Relaxed structures from a DFT study of interstitial H in amorphous In-Ga-Sn-Zn oxide (In:Ga:Sn:Zn = 2:1:1:2)

They can include metastable forms and reference structures, such as a clean host or a free molecule. Learned potentials proposed many of the starting structures, and made any amorphous part.

A periodic cell (Ga10HIn20O85Sn10Zn20, charge -1), relaxed in r2SCAN:
146
Lattice="12.0688 0 0 0 12.0688 0 0 0 12.0688" pbc="T T T"
O 3.535 8.954 0.027
O 4.735 1.774 0.217
In 0.978 11.908 0.313
O 5.486 4.325 0.353
O 9.508 1.938 0.745
O 2.327 4.152 0.662
O 5.583 11.286 0.725
O 0.425 1.873 0.843
O 7.544 8.913 0.842
Ga 0.586 8.076 0.868
O 10.789 11.676 0.909
O 0.939 9.883 1.04
O 8.757 4.544 1.075
Zn 5.901 7.823 1.219
O 3.893 6.379 1.37
O 2.985 11.669 1.458
In 10.629 5.146 1.883
O 9.941 8.984 1.866
Sn 3.008 9.626 1.871
Zn 1.679 2.9 1.964
Ga 5.124 5.124 2.003
O 11.923 6.773 1.965
Sn 10.894 1.253 2.1
In 5.238 1.684 2.203
O 6.646 6.196 2.151
In 1.956 5.893 2.325
Zn 8.429 3.206 2.398
Zn 11.448 10.43 2.376
O 1.973 8.013 2.461
Ga 8.277 9.296 2.549
O 4.922 9.001 2.563
Zn 5.688 10.799 2.632
O 0.43 0.114 2.784
O 0.594 4.319 2.846
O 7.614 10.964 2.834
O 7.244 1.798 2.915
O 3.083 2.077 2.943
O 10.429 3.094 2.939
O 5.333 3.613 3.08
O 9.592 6.379 3.265
Zn 10.853 7.77 3.342
O 4.831 0.166 3.617
In 2.343 0.21 3.658
O 9.908 0.463 3.731
O 3.35 5.042 3.721
Ga 8.094 0.401 3.759
O 2.636 10.23 3.799
Sn 7.709 6.276 3.934
O 7.529 8.342 3.921
O 11.662 9.353 4.046
Ga 3.788 3.269 4.213
Ga 11.661 3.672 4.247
O 8.092 4.229 4.191
In 1.572 8.618 4.635
Zn 6.6 3.138 4.698
O 1.077 6.569 4.671
In 5.339 8.418 4.651
O 5.872 6.374 4.825
O 0.244 2.146 4.953
H 2.657 3.185 5.331
Ga 5.374 0.252 5.42
O 7.295 0.366 5.409
O 5.014 2.305 5.386
O 3.477 7.806 5.421
Zn 10.679 1.128 5.478
O 10.754 4.672 5.45
O 5.594 10.317 5.483
In 2.789 5.748 5.609
O 2.395 0.573 5.731
Zn 10.905 9.998 5.714
O 8.34 6.224 5.991
Zn 7.436 10.447 5.971
Zn 11.971 5.984 6.133
Sn 8.944 4.21 6.201
O 9.277 2.215 6.274
O 9.105 9.698 6.322
O 11.431 11.699 6.394
O 11.161 7.766 6.45
Sn 1.509 2.278 6.555
O 6.883 3.945 6.633
O 1.264 4.422 6.651
Zn 9.165 7.784 6.739
O 1.516 9.34 6.707
In 6.145 5.926 6.902
Zn 2.36 11.107 6.895
O 4.132 5.051 7.121
O 4.931 0.48 7.219
O 5.591 7.891 7.414
Zn 8.304 1.033 7.531
In 3.516 8.156 7.536
In 5.102 2.68 7.611
O 1.821 6.838 7.752
O 12.026 1.986 7.861
O 7.368 11.225 7.884
O 2.933 2.594 7.99
Sn 0.265 8.265 8.035
O 9.493 4.507 8.181
O 3.756 10.205 8.202
O 1.596 11.946 8.433
Sn 11.681 12.038 8.38
O 7.043 2.103 8.519
In 2.405 4.795 8.501
O 8.328 8.156 8.542
O 11.132 9.927 8.517
Sn 5.501 11.17 8.571
Zn 11.051 3.456 8.698
In 8.994 10.12 8.684
O 9.696 0.181 8.825
Zn 7.668 3.97 8.923
O 7.027 5.817 8.877
O 11.065 6.96 9.031
Zn 9.098 6.495 9.301
Zn 2.758 1.067 9.404
In 6.286 7.734 9.476
O 0.562 4.516 9.583
O 3.894 7.891 9.66
O 5.012 3.15 9.779
O 1.09 8.857 9.792
O 6.146 9.801 9.961
O 4.925 0.301 10.073
In 2.901 9.725 10.167
O 3.335 5.247 10.363
O 10.674 2.522 10.47
Zn 11.509 9.757 10.545
O 11.79 11.738 10.534
In 6.486 1.898 10.582
In 12.005 6.279 10.696
O 2.379 2.312 10.799
O 7.874 3.63 10.847
O 9.173 9.94 10.905
O 2.606 11.604 10.983
O 7.799 0.406 11.126
In 9.884 0.5 11.121
In 0.583 3.233 11.28
O 8.696 6.772 11.251
Sn 3.871 3.58 11.411
Sn 3.655 6.926 11.456
O 5.752 7.024 11.467
In 7.16 10.582 11.623
Ga 9.526 3.485 11.703
O 11.201 8.154 11.676
Ga 4.157 0.003 11.918
O 11.168 4.699 11.941
Zn 7.245 5.425 11.905
O 1.587 6.89 11.871
Ga 9.315 8.355 12.028

A periodic cell (Ga10HIn20O85Sn10Zn20, charge -1), relaxed in HSE06:
146
Lattice="12.0688 0 0 0 12.0688 0 0 0 12.0688" pbc="T T T"
O 3.514 8.925 0.05
O 4.734 1.762 0.238
O 5.483 4.314 0.332
In 0.984 11.902 0.282
O 2.323 4.094 0.597
O 9.522 1.928 0.741
O 5.573 11.241 0.697
O 0.448 1.856 0.846
O 7.548 8.935 0.828
Ga 0.601 8.069 0.854
O 10.825 11.688 0.893
O 0.942 9.884 1.029
O 8.763 4.535 1.06
Zn 5.917 7.84 1.219
O 3.819 6.311 1.395
O 2.975 11.667 1.449
In 10.622 5.164 1.862
O 9.935 9.009 1.861
Sn 2.999 9.641 1.869
Zn 1.701 2.918 1.959
Ga 5.126 5.117 1.966
O 11.931 6.776 1.965
Sn 10.909 1.257 2.082
In 5.214 1.708 2.222
O 6.62 6.204 2.168
Zn 8.444 3.214 2.409
Zn 11.475 10.44 2.375
In 1.937 5.945 2.497
O 1.964 8.042 2.466
Ga 8.271 9.313 2.534
O 4.906 9.008 2.562
Zn 5.685 10.811 2.609
O 0.411 0.126 2.818
O 0.612 4.331 2.845
O 7.61 10.974 2.832
O 7.224 1.821 2.91
O 10.454 3.112 2.899
O 3.071 2.077 2.978
O 5.296 3.632 3.078
O 9.573 6.391 3.23
Zn 10.836 7.788 3.307
O 4.841 0.176 3.615
In 2.318 0.216 3.668
Ga 8.08 0.421 3.736
O 9.888 0.508 3.697
O 3.327 5.035 3.822
O 2.625 10.244 3.79
Sn 7.706 6.29 3.935
O 7.523 8.345 3.891
O 11.665 9.348 4.05
Ga 3.778 3.267 4.248
Ga 11.659 3.676 4.224
O 8.085 4.25 4.183
In 5.326 8.424 4.63
Zn 6.588 3.171 4.699
O 1.113 6.587 4.667
In 1.575 8.643 4.651
O 5.893 6.411 4.855
O 0.235 2.171 4.962
Ga 5.389 0.236 5.414
O 7.3 0.353 5.392
O 5.019 2.313 5.401
H 2.652 3.174 5.375
O 10.751 4.68 5.417
Zn 10.672 1.139 5.453
O 3.482 7.832 5.45
O 5.6 10.301 5.473
O 2.361 0.574 5.734
In 2.796 5.777 5.679
Zn 10.905 9.999 5.717
O 8.357 6.225 5.976
Zn 7.442 10.447 5.967
Zn 11.979 5.971 6.12
O 9.263 2.229 6.245
Sn 8.95 4.219 6.188
O 9.106 9.683 6.312
O 11.393 11.71 6.393
O 11.181 7.742 6.465
Sn 1.499 2.284 6.553
O 6.899 3.967 6.632
O 1.266 4.434 6.675
Zn 9.181 7.777 6.744
O 1.491 9.346 6.7
In 6.153 5.928 6.919
Zn 2.354 11.103 6.902
O 4.935 0.455 7.212
O 4.139 5.058 7.154
Zn 8.308 1.038 7.52
O 5.584 7.863 7.469
In 5.093 2.651 7.616
In 3.531 8.155 7.568
O 1.84 6.85 7.753
O 12.034 1.974 7.857
O 7.362 11.214 7.884
O 2.929 2.589 7.977
Sn 0.27 8.265 8.035
O 9.508 4.486 8.155
O 3.76 10.194 8.226
O 1.565 11.923 8.428
Sn 11.664 12.03 8.365
O 7.037 2.106 8.498
In 2.41 4.789 8.518
O 8.331 8.161 8.539
O 11.12 9.922 8.499
Sn 5.504 11.153 8.573
Zn 11.069 3.446 8.713
In 8.99 10.115 8.674
O 9.694 0.178 8.819
Zn 7.689 3.97 8.906
O 7.042 5.821 8.893
O 11.079 6.965 9.044
Zn 9.098 6.526 9.323
Zn 2.696 1.061 9.379
In 6.276 7.716 9.503
O 0.577 4.513 9.6
O 3.879 7.878 9.694
O 5.017 3.11 9.78
O 1.087 8.884 9.767
O 6.164 9.781 9.947
O 4.99 0.272 10.089
In 2.901 9.696 10.194
O 3.357 5.229 10.364
O 10.7 2.518 10.486
Zn 11.498 9.749 10.528
O 11.786 11.734 10.516
In 6.512 1.881 10.556
In 12.001 6.268 10.697
O 2.38 2.29 10.774
O 7.894 3.607 10.831
O 9.171 9.937 10.891
O 2.628 11.585 10.975
O 7.823 0.406 11.134
In 9.901 0.504 11.117
In 0.617 3.244 11.304
O 8.686 6.788 11.264
Sn 3.874 3.547 11.394
Sn 3.633 6.896 11.483
O 5.72 7.014 11.492
In 7.159 10.589 11.595
Ga 9.538 3.47 11.703
O 11.2 8.151 11.681
O 1.576 6.908 11.824
Ga 4.169 0.002 11.909
O 11.171 4.699 11.94
Zn 7.255 5.402 11.889
Ga 9.318 8.37 12.025

A periodic cell (Ga10HIn20O85Sn10Zn20, charge +1), relaxed in r2SCAN:
146
Lattice="12.0688 0 0 0 12.0688 0 0 0 12.0688" pbc="T T T"
O 3.545 8.909 0.033
In 1.04 11.979 0.146
O 4.751 1.731 0.325
O 5.515 4.285 0.48
O 2.343 4.159 0.716
O 5.501 11.092 0.69
O 10.821 11.846 0.725
Ga 0.627 8.062 0.803
O 7.692 8.877 0.847
O 0.938 9.891 0.842
O 9.504 2.04 0.895
O 0.474 1.838 0.957
O 8.901 4.644 1.248
Zn 5.984 7.85 1.27
O 3.935 6.384 1.444
O 2.909 11.694 1.404
Sn 3.049 9.638 1.845
O 11.944 6.792 1.933
Zn 11.372 10.438 1.893
Zn 1.67 2.948 2.018
In 10.793 5.051 2.104
Ga 5.19 5.165 2.103
O 10.02 9.133 2.072
Sn 10.895 1.246 2.181
O 6.752 6.205 2.178
In 5.146 1.834 2.337
In 2.008 5.932 2.367
O 1.947 8.067 2.432
Zn 8.54 3.184 2.484
O 4.95 8.989 2.589
Ga 8.296 9.378 2.587
Zn 5.629 10.845 2.644
O 7.544 11.009 2.818
O 0.269 11.933 2.878
O 7.175 1.912 2.996
O 0.663 4.37 2.975
O 2.972 2.154 3.133
O 10.617 3.039 3.155
O 5.225 3.713 3.24
Zn 10.986 7.923 3.217
In 2.254 0.211 3.598
O 4.748 0.204 3.587
O 9.781 0.442 3.722
O 9.895 6.383 3.652
Ga 7.962 0.451 3.795
O 2.652 10.246 3.751
O 3.307 5.18 3.866
O 7.619 8.336 3.927
H 11.985 10.419 3.928
Sn 7.831 6.28 3.978
O 8.165 4.24 4.229
O 11.792 9.509 4.27
Ga 3.568 3.408 4.417
Ga 12.057 3.523 4.507
Zn 6.518 3.18 4.724
O 0.922 6.687 4.703
In 5.384 8.412 4.693
In 1.706 8.636 4.665
O 5.981 6.394 4.839
O 0.327 1.786 4.987
O 7.069 0.44 5.4
Zn 10.613 1.054 5.436
Zn 11.195 6.328 5.37
O 3.503 7.76 5.443
Ga 5.098 0.299 5.453
O 4.79 2.401 5.478
O 5.449 10.333 5.531
O 1.949 3.649 5.596
O 2.693 0.388 5.667
O 10.985 4.463 5.702
In 2.564 5.787 5.728
O 8.45 6.168 6.035
Zn 10.801 9.927 5.984
Zn 7.291 10.601 6.017
Sn 8.997 4.121 6.222
O 9.243 2.128 6.29
O 8.925 9.757 6.377
O 11.425 11.666 6.41
O 10.984 7.914 6.451
O 6.878 3.89 6.592
Sn 1.581 1.848 6.668
Zn 8.924 7.854 6.772
O 1.587 9.212 6.79
In 6.118 5.865 6.892
Zn 2.472 10.965 6.928
O 4.101 5.042 7.166
O 4.894 0.52 7.322
O 5.619 7.858 7.412
Zn 8.272 1.062 7.606
In 3.547 8.077 7.565
In 5.133 2.7 7.664
O 1.83 6.617 7.684
O 11.957 2.014 7.842
O 2.91 2.627 8.046
Sn 0.242 8.114 7.991
O 7.345 11.302 7.951
O 1.638 0.167 8.143
O 9.473 4.466 8.226
O 3.76 10.162 8.265
Sn 11.662 12.049 8.367
O 11.127 9.888 8.468
O 7.061 2.162 8.617
O 8.319 8.138 8.625
Sn 5.487 11.177 8.633
Zn 11.069 3.472 8.734
In 2.57 4.727 8.651
In 8.961 10.133 8.688
O 6.988 5.776 8.849
O 9.689 0.192 8.867
Zn 7.69 3.984 9.045
O 11.074 6.875 9.03
Zn 9.103 6.393 9.205
Zn 2.889 1.071 9.444
In 6.298 7.697 9.493
O 0.643 4.472 9.58
O 3.905 7.79 9.67
O 1.088 8.761 9.726
O 4.988 3.115 9.869
O 6.146 9.779 9.975
O 4.966 0.334 10.132
In 2.898 9.609 10.198
O 11.864 11.72 10.422
O 3.411 5.196 10.487
Zn 11.527 9.716 10.476
O 10.694 2.559 10.554
In 6.516 1.919 10.677
In 12.011 6.23 10.715
O 2.39 2.225 10.914
O 9.156 9.919 10.863
O 2.661 11.557 10.872
O 7.914 3.661 10.985
In 9.883 0.597 11.07
O 7.814 0.418 11.228
O 8.678 6.659 11.16
In 0.618 3.222 11.342
Sn 3.899 3.524 11.538
Sn 3.716 6.888 11.524
O 5.796 7.028 11.527
In 7.17 10.571 11.64
O 11.149 8.148 11.675
Ga 9.583 3.567 11.838
O 1.619 6.873 11.841
Ga 9.243 8.27 11.812
Ga 4.177 12.05 11.923
O 11.263 4.69 12.042
Zn 7.271 5.408 12.009

A periodic cell (Ga10HIn20O85Sn10Zn20, charge +1), relaxed in HSE06:
146
Lattice="12.0688 0 0 0 12.0688 0 0 0 12.0688" pbc="T T T"
O 3.523 8.892 0.051
In 1.046 11.979 0.137
O 4.741 1.725 0.342
O 5.504 4.283 0.463
O 2.333 4.119 0.663
O 5.509 11.081 0.675
O 10.842 11.869 0.713
Ga 0.628 8.061 0.787
O 7.715 8.888 0.832
O 0.93 9.892 0.834
O 9.511 2.04 0.896
O 0.492 1.833 0.957
O 8.906 4.644 1.231
Zn 6.009 7.853 1.268
O 2.912 11.676 1.405
O 3.874 6.336 1.452
Sn 3.04 9.64 1.847
O 11.955 6.796 1.93
Zn 11.385 10.468 1.896
Zn 1.689 2.966 2.017
In 10.793 5.068 2.079
Ga 5.178 5.158 2.078
O 10.036 9.178 2.117
Sn 10.91 1.262 2.164
O 6.725 6.204 2.205
In 5.134 1.839 2.348
O 1.936 8.088 2.436
Zn 8.545 3.192 2.484
In 1.991 5.978 2.489
O 4.939 8.988 2.581
Ga 8.304 9.387 2.575
Zn 5.633 10.845 2.629
O 7.547 11.011 2.81
O 0.27 11.957 2.887
O 7.162 1.924 2.988
O 0.669 4.382 2.975
O 10.629 3.063 3.116
O 2.963 2.146 3.151
O 5.197 3.716 3.227
Zn 10.985 7.931 3.205
In 2.249 0.206 3.607
O 4.763 0.208 3.593
O 9.896 6.387 3.631
O 9.778 0.49 3.694
O 2.651 10.247 3.748
Ga 7.964 0.463 3.761
O 3.309 5.175 3.919
O 7.617 8.331 3.893
H 11.998 10.404 3.943
Sn 7.835 6.291 3.985
O 8.158 4.258 4.226
O 11.817 9.502 4.29
Ga 3.553 3.393 4.442
Ga 12.023 3.532 4.485
Zn 6.503 3.227 4.718
O 0.954 6.69 4.692
In 5.37 8.406 4.667
In 1.722 8.649 4.691
O 6.01 6.427 4.881
O 0.297 1.82 4.999
Ga 5.167 0.275 5.439
O 7.107 0.414 5.383
Zn 10.596 1.066 5.431
Zn 11.209 6.33 5.36
O 4.807 2.402 5.485
O 3.509 7.767 5.465
O 5.481 10.31 5.5
O 1.96 3.644 5.618
O 2.622 0.398 5.672
O 10.969 4.472 5.683
In 2.569 5.787 5.763
O 8.489 6.171 6.017
Zn 10.821 9.923 6.001
Zn 7.314 10.581 6.011
Sn 8.99 4.136 6.22
O 9.232 2.153 6.293
O 8.943 9.74 6.382
O 11.391 11.682 6.423
O 11.019 7.903 6.462
O 6.885 3.919 6.594
Sn 1.556 1.857 6.663
Zn 8.952 7.844 6.784
O 1.594 9.21 6.802
In 6.096 5.866 6.917
Zn 2.475 10.976 6.949
O 4.087 5.047 7.185
O 4.902 0.483 7.296
O 5.596 7.836 7.466
Zn 8.276 1.062 7.607
In 3.543 8.076 7.591
In 5.114 2.662 7.661
O 1.831 6.621 7.694
O 11.957 2.008 7.849
O 7.341 11.283 7.949
O 2.904 2.619 8.035
Sn 0.253 8.117 8.004
O 1.614 0.164 8.148
O 9.472 4.465 8.22
O 3.767 10.158 8.285
Sn 11.65 12.05 8.367
O 11.122 9.889 8.46
O 7.039 2.157 8.595
O 8.321 8.134 8.626
Sn 5.491 11.162 8.636
Zn 11.071 3.467 8.747
In 2.576 4.718 8.668
In 8.962 10.125 8.677
O 9.688 0.189 8.872
O 6.979 5.775 8.857
Zn 7.682 3.979 9.026
O 11.091 6.883 9.043
Zn 9.103 6.389 9.202
Zn 2.846 1.062 9.438
In 6.294 7.686 9.511
O 0.655 4.468 9.591
O 3.88 7.788 9.697
O 1.087 8.798 9.713
O 4.983 3.081 9.87
O 6.16 9.768 9.97
O 4.997 0.311 10.135
In 2.898 9.599 10.218
O 11.864 11.725 10.414
O 3.429 5.186 10.488
Zn 11.524 9.718 10.471
O 10.706 2.558 10.567
In 6.525 1.903 10.653
In 12.01 6.218 10.715
O 9.145 9.916 10.839
O 2.386 2.213 10.898
O 2.675 11.546 10.881
O 7.92 3.637 10.967
In 9.894 0.604 11.066
O 8.656 6.658 11.146
O 7.828 0.421 11.226
In 0.639 3.23 11.357
Sn 3.897 3.503 11.527
Sn 3.694 6.872 11.54
O 5.766 7.027 11.541
In 7.173 10.58 11.621
O 11.131 8.149 11.68
Ga 9.584 3.557 11.836
O 1.603 6.894 11.797
Ga 9.231 8.268 11.769
Ga 4.187 12.048 11.924
O 11.262 4.691 12.033
Zn 7.263 5.381 11.982

A periodic cell (Ga10HIn20O85Sn10Zn20, charge +1), relaxed in r2SCAN:
146
Lattice="12.0688 0 0 0 12.0688 0 0 0 12.0688" pbc="T T T"
O 3.582 8.911 0
Zn 7.439 5.605 0.086
O 4.751 1.648 0.249
In 1.012 11.927 0.294
O 2.204 4.235 0.655
O 5.513 11.043 0.661
O 9.607 2.011 0.832
Ga 0.598 8.101 0.8
O 0.465 1.88 0.888
O 5.172 4.025 0.939
O 7.513 8.871 0.854
O 10.854 11.728 0.902
O 0.979 9.88 1.036
O 8.923 4.642 1.278
Zn 5.856 7.821 1.303
O 4.013 6.499 1.409
O 2.989 11.631 1.462
O 9.888 9.022 1.821
Sn 3.042 9.583 1.823
O 11.948 6.818 1.918
Zn 1.633 2.984 1.985
In 10.831 5.059 2.058
Sn 10.955 1.277 2.186
In 5.268 2.107 2.205
In 2.014 5.927 2.204
O 6.714 6.151 2.183
Zn 11.382 10.455 2.308
Ga 5.054 5.223 2.412
O 2.013 8.029 2.538
Ga 8.205 9.318 2.543
Zn 8.569 3.243 2.561
Zn 5.616 10.956 2.613
O 7.289 1.844 2.704
O 4.872 9.099 2.692
O 0.504 0.103 2.818
O 7.535 10.959 2.908
O 3.092 2.356 3.015
O 0.668 4.395 2.979
O 10.613 3.063 3.15
Zn 10.829 7.888 3.153
In 2.5 0.424 3.529
O 4.756 0.356 3.542
O 5.431 3.731 3.549
H 1.336 10.564 3.526
O 9.862 6.313 3.632
O 9.846 0.443 3.731
Ga 8.011 0.478 3.682
O 3.428 5.212 3.678
O 2.268 10.342 3.759
O 7.623 8.291 3.94
Sn 7.802 6.226 3.986
O 11.663 9.418 3.996
O 8.175 4.183 4.327
Ga 3.702 3.434 4.446
Ga 12.009 3.585 4.499
O 0.92 6.546 4.744
In 1.515 8.524 4.667
O 5.937 6.398 4.819
In 5.428 8.467 4.802
Zn 6.634 2.963 4.941
O 0.322 1.897 5.067
O 7.068 0.677 5.276
Ga 5.104 0.385 5.436
Zn 11.165 6.355 5.389
O 3.459 7.844 5.39
Zn 10.629 1.091 5.485
O 5.528 10.458 5.491
O 2.718 0.439 5.644
O 4.778 2.385 5.615
O 2.107 3.684 5.554
In 2.654 5.811 5.644
O 10.978 4.493 5.747
Zn 10.83 10.001 5.708
O 8.428 6.209 6.043
Zn 7.374 10.796 5.972
Sn 9.004 4.16 6.304
O 8.975 9.861 6.298
O 9.277 2.161 6.388
O 10.987 7.982 6.401
O 11.431 11.677 6.423
Sn 1.634 1.908 6.677
O 6.894 3.902 6.709
Zn 8.925 7.952 6.696
O 1.509 9.267 6.708
In 6.148 5.89 6.885
Zn 2.437 10.979 6.872
O 4.088 5.211 7.162
O 4.932 0.522 7.32
O 5.634 7.92 7.304
In 3.544 8.054 7.535
O 1.819 6.685 7.664
Zn 8.367 1.132 7.77
In 5.16 2.658 7.775
O 12.015 2.034 7.888
O 7.384 11.355 7.933
Sn 0.23 8.175 7.964
O 1.676 0.175 8.143
O 2.939 2.682 8.076
O 3.755 10.148 8.201
O 9.461 4.512 8.292
Sn 11.694 12.065 8.386
O 11.155 9.928 8.516
In 2.564 4.797 8.631
O 8.329 8.199 8.568
Sn 5.502 11.16 8.58
O 7.091 2.19 8.722
Zn 11.056 3.486 8.719
In 9.004 10.168 8.684
O 7.013 5.846 8.845
O 9.73 0.2 8.924
O 11.09 6.924 9.012
Zn 7.665 4.052 9.146
Zn 9.133 6.514 9.262
Zn 2.893 1.04 9.486
In 6.309 7.724 9.472
O 0.644 4.519 9.555
O 3.971 7.797 9.64
O 1.144 8.787 9.688
O 6.147 9.785 9.933
O 5.019 3.159 9.954
O 4.905 0.297 10.073
In 2.944 9.634 10.159
O 10.645 2.575 10.512
O 3.422 5.196 10.489
Zn 11.591 9.755 10.472
O 11.87 11.755 10.495
In 12.033 6.269 10.7
In 6.495 1.905 10.756
O 2.369 2.249 10.897
O 9.161 9.965 10.912
O 2.615 11.533 10.947
O 7.837 3.757 11.096
O 7.822 0.418 11.249
In 9.914 0.55 11.171
O 8.789 6.793 11.242
In 0.567 3.22 11.275
Sn 3.757 6.893 11.486
O 5.846 6.941 11.505
Sn 3.828 3.512 11.578
O 11.238 8.202 11.626
In 7.17 10.554 11.614
Ga 9.563 3.566 11.822
O 1.646 6.906 11.875
Ga 4.18 11.992 11.922
O 11.233 4.718 11.997
Ga 9.343 8.392 11.996

A periodic cell (Ga10HIn20O85Sn10Zn20, charge +1), relaxed in HSE06:
146
Lattice="12.0688 0 0 0 12.0688 0 0 0 12.0688" pbc="T T T"
O 3.561 8.901 0.011
Zn 7.453 5.6 0.06
O 4.756 1.641 0.258
In 1.006 11.92 0.304
O 5.516 11.041 0.64
O 2.206 4.234 0.66
O 9.603 1.99 0.819
Ga 0.599 8.099 0.775
O 7.517 8.885 0.834
O 0.472 1.878 0.889
O 5.16 4.011 0.937
O 10.874 11.732 0.893
O 0.979 9.872 1.046
O 8.924 4.631 1.256
Zn 5.87 7.816 1.29
O 3.991 6.483 1.398
O 2.995 11.608 1.48
O 9.89 9.039 1.813
Sn 3.03 9.573 1.826
O 11.962 6.821 1.904
Zn 1.636 2.992 1.998
In 10.82 5.084 2.024
Sn 10.958 1.275 2.165
In 5.262 2.104 2.21
In 2.009 5.93 2.225
O 6.694 6.152 2.21
Zn 11.397 10.465 2.321
Ga 5.037 5.219 2.394
Ga 8.205 9.331 2.519
Zn 8.565 3.256 2.567
O 2.024 8.024 2.555
Zn 5.62 10.955 2.589
O 4.862 9.099 2.676
O 0.508 0.117 2.816
O 7.27 1.873 2.774
O 7.546 10.979 2.855
O 3.09 2.334 3.024
O 0.643 4.405 2.976
O 10.595 3.07 3.101
Zn 10.837 7.899 3.129
In 2.505 0.408 3.543
O 5.398 3.737 3.535
H 1.334 10.552 3.542
O 4.768 0.349 3.553
O 9.857 6.328 3.602
Ga 8.022 0.471 3.676
O 9.854 0.466 3.709
O 3.418 5.209 3.68
O 2.264 10.335 3.764
O 7.618 8.303 3.904
Sn 7.807 6.254 3.997
O 11.674 9.41 4.005
O 8.172 4.221 4.324
Ga 3.701 3.412 4.452
Ga 11.92 3.589 4.454
In 1.524 8.518 4.681
O 0.936 6.548 4.761
In 5.4 8.46 4.756
Zn 6.621 3.057 4.926
O 5.964 6.433 4.86
O 0.297 1.952 5.073
O 7.127 0.577 5.292
Ga 5.197 0.361 5.419
Zn 11.173 6.362 5.384
O 3.464 7.84 5.412
Zn 10.622 1.104 5.486
O 5.542 10.413 5.468
O 2.64 0.459 5.649
O 4.833 2.365 5.608
O 2.173 3.672 5.584
In 2.662 5.803 5.647
O 10.944 4.505 5.722
Zn 10.853 9.993 5.735
O 8.455 6.22 6.034
Zn 7.382 10.729 5.987
Sn 8.994 4.178 6.309
O 8.997 9.838 6.325
O 9.256 2.184 6.373
O 11.013 7.972 6.422
O 11.413 11.693 6.433
Sn 1.617 1.927 6.669
O 6.904 3.939 6.714
Zn 8.957 7.939 6.737
O 1.502 9.27 6.706
In 6.14 5.905 6.914
Zn 2.429 10.991 6.89
O 4.078 5.243 7.175
O 4.932 0.475 7.289
O 5.622 7.905 7.375
In 3.547 8.043 7.553
Zn 8.351 1.122 7.746
O 1.824 6.696 7.683
In 5.138 2.603 7.771
O 12.019 2.034 7.88
O 7.372 11.327 7.947
Sn 0.247 8.176 7.972
O 2.94 2.679 8.071
O 1.658 0.176 8.162
O 3.753 10.138 8.218
O 9.464 4.503 8.285
Sn 11.689 0.002 8.384
O 11.157 9.935 8.508
In 2.58 4.798 8.641
O 8.334 8.209 8.594
Sn 5.494 11.146 8.586
O 7.06 2.18 8.694
Zn 11.064 3.484 8.729
In 9.013 10.171 8.68
O 9.73 0.204 8.914
O 7.026 5.856 8.86
O 11.108 6.929 9.022
Zn 7.658 4.045 9.125
Zn 9.135 6.527 9.285
Zn 2.865 1.04 9.498
In 6.304 7.727 9.483
O 0.665 4.515 9.566
O 3.951 7.799 9.664
O 1.149 8.818 9.677
O 6.135 9.782 9.942
O 5.011 3.139 9.959
O 4.894 0.29 10.061
In 2.945 9.633 10.173
O 10.663 2.571 10.523
O 3.433 5.189 10.497
Zn 11.595 9.763 10.458
O 11.864 11.765 10.491
In 6.491 1.895 10.734
In 12.04 6.259 10.694
O 2.371 2.26 10.906
O 9.156 9.979 10.906
O 2.611 11.526 10.972
O 7.843 3.736 11.075
O 7.822 0.423 11.232
In 9.916 0.545 11.162
In 0.575 3.225 11.29
O 8.8 6.805 11.26
Sn 3.748 6.89 11.488
O 5.834 6.936 11.505
Sn 3.828 3.507 11.579
O 11.239 8.209 11.616
In 7.169 10.563 11.597
Ga 9.561 3.544 11.815
O 1.64 6.912 11.847
Ga 4.177 11.992 11.929
O 11.233 4.719 11.986
Ga 9.349 8.413 11.989
